Relaxed structures: P21/m TiS3(001) on P42/mnm Bi2MgO6(110)

4 cells of TiS3(001) on 1 of Bi2MgO6(110), with [010] along [1-10]; the film is strained by +0.3% and −2.1% in the plane and +0.6% along its normal. The learned potential PET-MAD placed the film on the substrate, for up to three pairs of terminations. DFT then relaxed up to 6 Å on each side of the interface, with the rest of the substrate held and the rest of the film rigid, and the same atoms of each slab alone.

The interface (28 Bi, 14 Mg, 84 O, 72 S and 24 Ti atoms), relaxed in r2SCAN+rVV10:
222
Lattice="6.825 0 0 0 9.7636 0 0 0 64" pbc="T T F"
O 3.411 0 7.683
O 3.395 3.241 7.787
O 3.41 6.523 7.784
O 5.57 1.603 8.948
O 1.311 4.885 8.854
O 5.515 4.88 8.86
O 1.261 1.596 8.972
Bi 3.416 1.639 8.966
Mg 3.411 4.882 8.965
Bi 3.414 8.125 8.966
O 1.259 8.166 8.967
O 5.568 8.167 8.962
Mg 0 0.001 9.24
Bi 0.006 3.227 9.216
Bi 6.824 6.538 9.214
O 3.411 3.244 10.421
O 3.414 6.515 10.419
O 3.42 9.762 10.366
O 6.821 0 11.218
O 6.822 3.287 11.242
O 6.823 6.475 11.241
O 2.086 1.603 12.52
O 4.739 1.604 12.522
Bi 3.412 3.255 12.515
O 2.055 4.881 12.541
O 4.766 4.881 12.542
Bi 3.41 6.508 12.513
O 2.085 8.159 12.522
O 4.739 8.157 12.524
Mg 3.412 9.762 12.483
Bi 0 1.624 12.584
Mg 6.822 4.881 12.582
Bi 0 8.14 12.584
O 0 3.273 13.847
O 0 6.491 13.847
O 0 0 13.886
O 3.413 0 14.598
O 3.413 3.273 14.638
O 3.413 6.491 14.638
Mg 0 0 15.948
O 1.311 1.609 15.948
Bi 3.413 1.628 15.948
O 5.514 1.609 15.948
Bi 0 3.253 15.948
O 1.35 4.882 15.948
Mg 3.413 4.882 15.948
O 5.475 4.882 15.948
Bi 0 6.51 15.948
Bi 3.413 8.135 15.948
O 1.311 8.155 15.948
O 5.514 8.155 15.948
O 3.413 0 17.299
O 3.413 3.273 17.259
O 3.413 6.491 17.259
O 0 0 18.011
O 0 3.273 18.05
O 0 6.491 18.05
Mg 3.413 0 19.361
Bi 0 1.628 19.361
O 2.102 1.609 19.361
O 4.723 1.609 19.361
Bi 3.413 3.253 19.361
Mg 0 4.882 19.361
O 2.062 4.882 19.361
O 4.763 4.882 19.361
Bi 3.413 6.51 19.361
Bi 0 8.135 19.361
O 2.102 8.155 19.361
O 4.723 8.155 19.361
O 0 0 20.711
O 0 3.273 20.672
O 0 6.491 20.672
O 3.413 0 21.423
O 3.413 3.273 21.463
O 3.413 6.491 21.463
Mg 0 0 22.773
O 1.311 1.609 22.773
Bi 3.413 1.628 22.773
O 5.514 1.609 22.773
Bi 0 3.253 22.773
O 1.35 4.882 22.773
Mg 3.413 4.882 22.773
O 5.475 4.882 22.773
Bi 0 6.51 22.773
Bi 3.413 8.135 22.773
O 1.311 8.155 22.773
O 5.514 8.155 22.773
O 3.413 0 24.124
O 3.413 3.273 24.084
O 3.413 6.491 24.084
O 0 0 24.836
O 0 3.273 24.875
O 0 6.491 24.875
Bi 0.008 8.141 26.115
Mg 3.417 9.745 26.145
Bi 0.008 1.65 26.209
Bi 3.42 3.248 26.188
Mg 0.008 4.856 26.194
Bi 3.416 6.506 26.167
O 2.1 8.134 26.191
O 4.741 8.13 26.227
O 2.107 1.612 26.251
O 4.732 1.61 26.267
O 2.074 4.87 26.268
O 4.765 4.875 26.28
O 0.04 6.497 27.466
O 0.024 9.723 27.517
O 0.021 3.258 27.598
O 3.377 9.683 28.183
O 3.38 6.52 28.343
O 3.399 3.254 28.389
Bi 3.412 1.506 29.521
Bi 0.007 6.51 29.486
Mg 0.009 9.725 29.487
Mg 3.413 4.911 29.569
Bi 3.417 8.156 29.593
O 5.457 1.452 29.685
Bi 6.812 3.203 29.731
O 1.375 1.445 29.789
O 5.425 5.057 29.79
O 5.539 8.129 29.79
O 1.405 5.072 29.908
O 1.294 8.129 29.89
O 3.472 9.713 30.964
O 3.458 3.31 31.124
O 3.498 6.491 31.241
S 2.636 3.453 32.456
S 2.607 6.419 32.53
S 5.576 1.515 33.082
S 5.811 3.533 33.106
S 5.838 6.413 33.074
S 5.566 8.423 33.123
S 2.11 1.615 33.157
S 2.113 8.29 33.171
Ti 3.899 2.538 34.526
Ti 3.893 7.376 34.542
Ti 0.323 2.501 34.768
Ti 0.324 7.422 34.774
S 0.551 4.961 35.434
S 3.892 4.957 35.44
S 0.499 0.079 35.496
S 3.888 0.079 35.486
S 2.19 2.537 36.359
S 5.517 2.512 36.426
S 2.19 7.382 36.369
S 5.518 7.402 36.432
Ti 2.185 0.077 37.285
Ti 5.597 0.077 37.285
Ti 2.185 4.959 37.285
Ti 5.597 4.959 37.285
S 0.471 1.091 38.791
S 3.884 1.091 38.791
S 0.487 3.941 38.779
S 3.899 3.941 38.779
S 0.471 5.972 38.791
S 3.884 5.972 38.791
S 0.487 8.823 38.779
S 3.899 8.823 38.779
S 2.188 2.616 41.86
S 5.601 2.616 41.86
S 2.182 4.646 41.884
S 5.595 4.646 41.884
S 2.188 7.498 41.86
S 5.601 7.498 41.86
S 2.182 9.528 41.884
S 5.595 9.528 41.884
Ti 0.479 3.625 43.372
Ti 3.891 3.625 43.372
Ti 0.479 8.507 43.372
Ti 3.891 8.507 43.372
S 0.479 1.187 44.299
S 3.891 1.187 44.299
S 0.479 6.068 44.299
S 3.891 6.068 44.299
S 2.185 3.628 45.151
S 5.597 3.628 45.151
S 2.185 8.51 45.151
S 5.597 8.51 45.151
Ti 2.185 1.19 46.078
Ti 5.597 1.19 46.078
Ti 2.185 6.071 46.078
Ti 5.597 6.071 46.078
S 0.487 0.172 47.572
S 3.899 0.172 47.572
S 0.471 2.203 47.584
S 3.884 2.203 47.584
S 0.487 5.054 47.572
S 3.899 5.054 47.572
S 0.471 7.085 47.584
S 3.884 7.085 47.584
S 2.182 0.877 50.677
S 5.595 0.877 50.677
S 2.188 3.728 50.653
S 5.601 3.728 50.653
S 2.182 5.758 50.677
S 5.595 5.758 50.677
S 2.188 8.61 50.653
S 5.601 8.61 50.653
Ti 0.479 4.738 52.166
Ti 3.891 4.738 52.166
Ti 0.479 9.62 52.166
Ti 3.891 9.62 52.166
S 0.48 2.297 53.087
S 3.892 2.297 53.087
S 0.48 7.179 53.087
S 3.892 7.179 53.087
S 2.186 4.739 53.928
S 5.598 4.739 53.928
S 2.186 9.62 53.928
S 5.598 9.62 53.928
Ti 2.184 2.3 54.854
Ti 5.596 2.3 54.854
Ti 2.184 7.182 54.854
Ti 5.596 7.182 54.854
S 0.485 1.284 56.349
S 3.898 1.284 56.349
S 0.469 3.313 56.349
S 3.881 3.313 56.349
S 0.485 6.166 56.349
S 3.898 6.166 56.349
S 0.469 8.194 56.349
S 3.881 8.194 56.349

The strained slab of P21/m TiS3(001) alone (72 S and 24 Ti atoms), relaxed in r2SCAN+rVV10:
96
Lattice="6.825 0 0 0 9.7636 0 0 0 38.4" pbc="T T F"
S 2.205 1.505 7.566
S 5.617 1.507 7.562
S 2.195 3.54 7.564
S 5.608 3.542 7.566
S 2.207 6.386 7.566
S 5.619 6.388 7.563
S 2.195 8.421 7.564
S 5.607 8.424 7.566
Ti 0.494 2.523 9.064
Ti 3.906 2.523 9.064
Ti 0.494 7.405 9.064
Ti 3.907 7.405 9.064
S 0.494 0.083 9.987
S 3.907 0.083 9.987
S 0.494 4.965 9.987
S 3.907 4.965 9.987
S 2.2 2.523 10.839
S 5.613 2.523 10.839
S 2.201 7.405 10.838
S 5.613 7.405 10.839
Ti 2.2 0.083 11.761
Ti 5.613 0.083 11.761
Ti 2.2 4.964 11.761
Ti 5.613 4.964 11.761
S 0.487 1.096 13.267
S 3.899 1.096 13.267
S 0.502 3.947 13.255
S 3.915 3.947 13.255
S 0.487 5.978 13.267
S 3.899 5.978 13.267
S 0.502 8.829 13.255
S 3.915 8.829 13.255
S 2.204 2.621 16.336
S 5.616 2.621 16.336
S 2.204 7.503 16.336
S 5.616 7.503 16.336
S 2.198 4.651 16.36
S 5.61 4.651 16.36
S 2.198 9.533 16.36
S 5.61 9.533 16.36
Ti 0.494 3.631 17.848
Ti 3.907 3.631 17.848
Ti 0.494 8.513 17.848
Ti 3.907 8.513 17.848
S 0.494 1.192 18.775
S 3.907 1.192 18.775
S 0.494 6.074 18.775
S 3.907 6.074 18.775
S 2.2 3.633 19.627
S 5.613 3.633 19.627
S 2.2 8.515 19.627
S 5.613 8.515 19.627
Ti 2.2 1.195 20.554
Ti 5.613 1.195 20.554
Ti 2.2 6.077 20.554
Ti 5.613 6.077 20.554
S 0.502 0.178 22.048
S 3.915 0.178 22.048
S 0.502 5.06 22.048
S 3.915 5.06 22.048
S 0.487 2.209 22.06
S 3.899 2.209 22.06
S 0.487 7.091 22.06
S 3.899 7.091 22.06
S 2.204 3.734 25.129
S 5.616 3.734 25.129
S 2.204 8.616 25.129
S 5.616 8.616 25.129
S 2.198 0.882 25.153
S 5.61 0.882 25.153
S 2.198 5.764 25.153
S 5.61 5.764 25.153
Ti 0.494 4.744 26.642
Ti 3.907 4.744 26.642
Ti 0.494 9.626 26.642
Ti 3.907 9.626 26.642
S 0.495 2.303 27.563
S 3.908 2.303 27.563
S 0.495 7.184 27.563
S 3.908 7.184 27.563
S 2.202 4.744 28.404
S 5.614 4.744 28.404
S 2.202 9.626 28.404
S 5.614 9.626 28.404
Ti 2.199 2.306 29.33
Ti 5.612 2.306 29.33
Ti 2.199 7.187 29.33
Ti 5.612 7.187 29.33
S 0.501 1.29 30.825
S 3.913 1.29 30.825
S 0.484 3.318 30.825
S 3.897 3.318 30.825
S 0.501 6.172 30.825
S 3.913 6.172 30.825
S 0.484 8.2 30.825
S 3.897 8.2 30.825
